Relaxed structures from a DFT study of a free-standing (011) film of 8 cation layers cut from polar orthorhombic (Pca21) HfO2; polar axis c, with 2 H2O taken up on each face per 37 Å² cell

They can include metastable forms, forms that only their symmetry keeps from distorting, and reference structures, such as a clean host or a free molecule. Many lattices were held, and may come from another functional. Learned potentials proposed many of the starting structures, and made any amorphous part.

A film (8 H, 16 Hf and 36 O atoms), relaxed in r2SCAN+rVV10:
60
Lattice="5.2247 0 0 0 7.1084 0 0 0 31.6" pbc="T T F"
H 4.537 6.924 6.993
H 4.666 3.379 7.075
H 5.214 4.844 7.471
O 0.134 3.838 7.56
O 5.052 6.411 7.62
H 3.167 4.67 8.811
O 1.449 1.709 9.345
O 4.126 1.675 9.278
Hf 0.2 0.083 9.497
O 3.578 4.467 9.655
O 1.016 5.238 9.716
Hf 0.218 3.316 9.765
Hf 2.863 1.641 10.968
O 4.009 6.854 10.963
O 1.392 0.102 11.284
Hf 2.441 5.365 11.29
O 1.705 3.343 11.417
O 4.451 2.875 11.47
O 3.788 5.088 12.846
O 3.309 1.077 13.023
O 1.192 5.355 12.992
Hf 5.04 7 12.962
Hf 0.16 3.537 13.173
O 0.736 1.567 13.539
O 4.077 3.311 14.681
Hf 2.486 1.716 14.831
O 1.493 3.579 14.806
Hf 2.81 5.183 14.788
O 4.535 6.431 14.856
O 1.89 6.878 15.282
O 3.806 1.522 16.419
O 1.211 1.798 16.596
Hf 5.074 3.379 16.641
O 3.351 4.633 16.679
Hf 0.16 7.084 16.657
O 0.759 5.112 17.044
O 4.018 6.844 18.183
Hf 2.77 1.615 18.322
O 1.397 0.023 18.4
Hf 2.436 5.3 18.428
O 4.518 2.8 18.493
O 1.847 3.327 18.835
O 3.851 5.041 19.917
Hf 5.011 6.924 20.146
O 3.292 1.011 20.216
O 1.259 5.368 20.248
Hf 0.17 3.493 20.34
O 0.741 1.514 20.686
O 3.896 3.22 21.662
Hf 2.84 5.09 21.798
Hf 2.436 1.763 21.95
O 1.429 3.541 22.01
O 4.445 6.361 21.993
O 1.831 6.847 22.534
H 0.853 6.707 22.593
O 2.939 2.001 23.916
O 3.174 4.572 23.945
H 3.108 3.56 24.073
H 4.069 4.828 24.195
H 2.655 1.401 24.607

A film (8 H, 16 Hf and 36 O atoms), relaxed in r2SCAN+rVV10:
60
Lattice="5.2247 0 0 0 7.1084 0 0 0 31.4" pbc="T T F"
H 4.49 6.929 6.987
H 4.645 3.384 7.059
O 0.107 3.846 7.549
H 5.182 4.852 7.459
O 5.007 6.415 7.611
H 3.154 4.692 8.797
O 1.422 1.714 9.329
O 4.1 1.681 9.263
Hf 0.173 0.089 9.483
O 3.55 4.469 9.644
Hf 0.193 3.323 9.75
O 0.989 5.245 9.701
O 3.983 6.86 10.949
Hf 2.837 1.648 10.952
O 1.367 0.109 11.271
Hf 2.414 5.37 11.28
O 1.678 3.348 11.402
O 4.425 2.882 11.454
O 3.755 5.092 12.837
Hf 5.014 7.006 12.942
O 3.286 1.089 13.009
O 1.158 5.359 12.973
Hf 0.133 3.541 13.157
O 0.709 1.571 13.529
O 4.057 3.321 14.673
Hf 2.468 1.726 14.819
O 1.472 3.584 14.787
Hf 2.787 5.184 14.792
O 4.512 6.433 14.837
O 1.87 6.888 15.261
O 3.788 1.528 16.407
O 1.193 1.806 16.586
Hf 5.055 3.392 16.628
Hf 0.151 7.087 16.615
O 3.33 4.636 16.678
O 0.75 5.118 17.03
O 4.004 6.837 18.138
Hf 2.752 1.623 18.32
O 1.372 0.026 18.382
O 4.491 2.82 18.482
Hf 2.433 5.298 18.463
O 1.835 3.335 18.831
O 3.832 5.089 19.972
Hf 5.038 6.943 20.02
O 3.279 0.965 20.187
O 1.219 5.384 20.233
Hf 0.145 3.511 20.324
O 0.723 1.513 20.631
O 3.888 3.194 21.643
Hf 2.421 1.778 21.931
Hf 2.817 5.017 21.935
O 1.395 3.54 21.981
O 4.497 6.411 21.982
O 1.821 6.844 22.543
H 0.023 6.556 22.586
H 2.071 6.935 23.479
O 2.783 1.682 23.871
O 3.093 4.776 23.872
H 2.986 2.526 24.294
H 3.849 5.004 24.413

A film (8 H, 16 Hf and 36 O atoms), relaxed in r2SCAN+rVV10:
60
Lattice="5.2247 0 0 0 7.1084 0 0 0 31.5" pbc="T T F"
H 0.767 3.513 7.036
H 4.644 6.944 7.012
H 0.055 4.873 7.522
O 0.069 3.854 7.601
O 5.16 6.443 7.648
H 3.083 4.539 8.836
O 1.413 1.727 9.387
O 4.089 1.66 9.362
Hf 0.179 0.084 9.555
O 3.565 4.504 9.666
Hf 0.175 3.318 9.821
O 0.98 5.235 9.8
Hf 2.834 1.64 11.033
O 3.992 6.845 11.034
O 1.375 0.107 11.332
Hf 2.423 5.362 11.343
O 4.41 2.9 11.529
O 1.677 3.341 11.465
O 3.754 5.089 12.917
O 1.162 5.357 13.037
Hf 5.017 6.999 13.015
O 3.29 1.088 13.082
Hf 0.135 3.541 13.228
O 0.714 1.569 13.59
O 4.06 3.316 14.747
Hf 2.469 1.724 14.891
O 1.473 3.582 14.859
Hf 2.789 5.181 14.864
O 4.513 6.431 14.911
O 1.869 6.885 15.329
O 3.788 1.524 16.48
O 1.194 1.803 16.657
Hf 5.057 3.388 16.701
Hf 0.153 7.084 16.688
O 3.332 4.633 16.751
O 0.752 5.115 17.102
O 4.005 6.834 18.212
Hf 2.754 1.619 18.393
O 1.373 0.022 18.454
Hf 2.435 5.294 18.536
O 4.493 2.816 18.555
O 1.836 3.331 18.904
O 3.834 5.085 20.045
Hf 5.039 6.939 20.093
O 3.28 0.961 20.26
O 1.221 5.38 20.307
Hf 0.147 3.507 20.397
O 0.724 1.509 20.704
O 3.889 3.19 21.716
Hf 2.422 1.773 22.004
Hf 2.818 5.013 22.008
O 1.397 3.535 22.055
O 4.498 6.407 22.055
O 1.822 6.84 22.616
H 0.023 6.552 22.659
H 2.072 6.932 23.552
O 2.786 1.677 23.943
O 3.093 4.772 23.945
H 2.993 2.521 24.366
H 3.846 5.012 24.488
